Relaxed structures from a DFT study of S substituting for Al at the Σ9 (221)[1-10] symmetric tilt grain boundary in CsCl-type RuAl

They can include metastable forms and reference structures, such as a clean host or a free molecule. Learned potentials proposed many of the starting structures, and made any amorphous part.

A bicrystal and its third vector (Al71Ru72S), relaxed in r2SCAN:
144
Lattice="6.328 6.328 0.0004 -6.328 6.328 0.0004 0.0001 0.0015 24.4285" pbc="T T T"
Al 0 2.816 0
Ru -2.109 4.213 0
Ru 2.11 4.213 0
Al -4.219 5.722 0
Al 0 5.723 0
Al 4.22 5.722 0
Al -2.109 9.144 0.001
Al 2.11 9.144 0
Ru 0 10.54 0
Ru -4.219 7.876 1.266
Ru 0 7.876 1.266
Ru 4.219 7.876 1.266
Al -2.109 6.27 1.667
Al 2.11 6.27 1.668
Al 0 12.597 1.67
Ru -4.219 4.907 2.189
Ru 0 4.907 2.188
Ru 4.22 4.907 2.189
Al -2.109 3.625 2.647
Al 2.11 3.625 2.647
Al 0 9.951 2.651
Ru 0 2.117 2.937
Ru -2.109 8.445 2.938
Ru 2.11 8.445 2.937
Al -4.219 7.01 3.683
Al 0 7.012 3.683
Al 4.219 7.01 3.683
Ru -2.109 5.638 4.162
Ru 2.109 5.638 4.162
Ru 0 11.965 4.166
Al 0 4.198 4.643
Al -2.108 10.524 4.646
Al 2.109 10.524 4.645
Ru -2.109 2.82 5.087
Ru 2.109 2.82 5.087
Ru 0 9.147 5.095
Al 0 1.445 5.556
Al -2.11 7.778 5.552
Al 2.11 7.778 5.552
Ru -4.218 6.331 6.108
Ru 0 6.334 6.111
Ru 4.218 6.331 6.108
Al -2.109 4.886 6.654
Al 2.11 4.886 6.654
Al 0 11.218 6.667
Ru 0 3.511 7.113
Ru -2.107 9.842 7.123
Ru 2.108 9.842 7.122
Al -2.111 2.133 7.564
Al 2.112 2.133 7.565
Al 0 8.471 7.59
Ru -2.097 7.03 8.05
Ru 2.097 7.03 8.049
Ru 0 0.705 8.061
Al 0 5.646 8.533
Al -4.222 5.652 8.534
Al 4.222 5.652 8.534
Ru -2.105 4.199 9.238
Ru 2.106 4.199 9.238
Ru 0 10.533 9.271
Al 0 2.734 9.581
Al -2.086 9.032 9.568
Al 2.087 9.032 9.567
Ru -4.216 7.768 10.032
Ru 4.217 7.768 10.032
Ru 0 7.694 10.168
Al 0 0.059 10.544
Al -2.17 6.349 10.49
Al 2.171 6.349 10.49
Ru -4.2 4.779 10.953
Ru 4.2 4.779 10.953
Ru 0 4.851 10.955
Ru 0 2.137 12.214
Al -2.132 3.484 12.222
Al 2.132 3.484 12.22
Al -4.206 6.939 12.215
S -0.001 6.904 12.217
Al 4.206 6.939 12.214
Ru -1.993 8.378 12.215
Ru 1.994 8.379 12.215
Al 0 10.025 12.214
Ru -4.201 4.78 13.476
Ru 4.201 4.78 13.477
Ru 0 4.862 13.46
Al 0 0.062 13.885
Al -2.17 6.35 13.94
Al 2.17 6.35 13.939
Ru 0 7.7 14.265
Ru -4.217 7.77 14.397
Ru 4.218 7.77 14.396
Al 0 2.742 14.844
Al -2.088 9.034 14.863
Al 2.088 9.034 14.863
Ru -2.107 4.202 15.191
Ru 2.107 4.202 15.192
Ru 0 10.536 15.158
Al 0 5.646 15.89
Al -4.222 5.655 15.895
Al 4.222 5.655 15.896
Ru 0 0.71 16.367
Ru -2.096 7.032 16.38
Ru 2.097 7.032 16.38
Al 0 8.475 16.841
Al -2.112 2.136 16.863
Al 2.112 2.136 16.864
Ru 0 3.513 17.314
Ru -2.107 9.845 17.308
Ru 2.108 9.845 17.307
Al -2.109 4.889 17.774
Al 2.11 4.889 17.775
Al 0 11.221 17.762
Ru -4.218 6.334 18.322
Ru 0 6.337 18.316
Ru 4.218 6.334 18.322
Al 0 1.448 18.872
Al -2.109 7.781 18.877
Al 2.11 7.781 18.877
Ru -2.109 2.823 19.341
Ru 2.11 2.823 19.342
Ru 0 9.15 19.334
Al 0 4.201 19.785
Al -2.108 10.527 19.784
Al 2.109 10.527 19.784
Ru -2.109 5.641 20.266
Ru 2.109 5.641 20.267
Ru 0 11.968 20.263
Al -4.219 7.013 20.747
Al 0 7.014 20.745
Al 4.219 7.013 20.747
Ru 0 2.12 21.491
Ru -2.109 8.448 21.492
Ru 2.11 8.448 21.492
Al -2.109 3.628 21.781
Al 2.11 3.628 21.782
Al 0 9.954 21.778
Ru -4.219 4.91 22.24
Ru 0 4.91 22.24
Ru 4.22 4.91 22.24
Al -2.109 6.273 22.761
Al 2.11 6.273 22.761
Al 0 12.6 22.759
Ru -4.219 7.879 23.164
Ru 0 7.879 23.162
Ru 4.219 7.879 23.163

A bicrystal and its third vector (Al23Ru24S), relaxed in r2SCAN:
48
Lattice="4.2186 0 0 2.1093 6.328 0.0001 0.0001 0.0003 24.3981" pbc="T T T"
Al 4.21 2.819 0
Ru 2.102 4.212 0
Al 4.211 5.724 0
Ru 2.101 1.548 1.267
Al 2.101 6.269 1.671
Ru 4.21 4.906 2.186
Al 2.101 3.626 2.65
Ru 4.211 2.117 2.936
Al 2.101 0.681 3.688
Ru 2.1 5.638 4.159
Al 4.209 4.202 4.645
Ru 2.098 2.821 5.09
Al 4.209 1.444 5.554
Ru 2.103 0.01 6.117
Al 2.104 4.894 6.653
Ru 4.214 3.51 7.112
Al 2.103 2.129 7.587
Ru 4.21 0.717 8.07
Al 4.218 5.655 8.53
Ru 2.116 4.17 9.206
Al 4.206 2.725 9.57
Ru 2.068 1.414 10.246
Al 2.139 6.312 10.421
Ru 4.215 4.838 10.948
S 2.555 0.452 12.199
Ru 4.109 2.159 12.199
Al 2.076 3.59 12.202
Ru 4.215 4.839 13.449
Al 2.139 6.312 13.978
Ru 2.068 1.414 14.152
Al 4.206 2.725 14.828
Ru 2.116 4.17 15.193
Al 4.218 5.655 15.868
Ru 4.211 0.717 16.329
Al 2.103 2.13 16.812
Ru 4.214 3.51 17.287
Al 2.104 4.894 17.746
Ru 2.103 0.011 18.281
Al 4.209 1.445 18.845
Ru 2.098 2.822 19.308
Al 4.209 4.202 19.753
Ru 2.1 5.638 20.239
Al 2.101 0.681 20.71
Ru 4.211 2.117 21.462
Al 2.102 3.626 21.748
Ru 4.21 4.906 22.212
Al 2.101 6.27 22.728
Ru 2.101 1.549 23.131
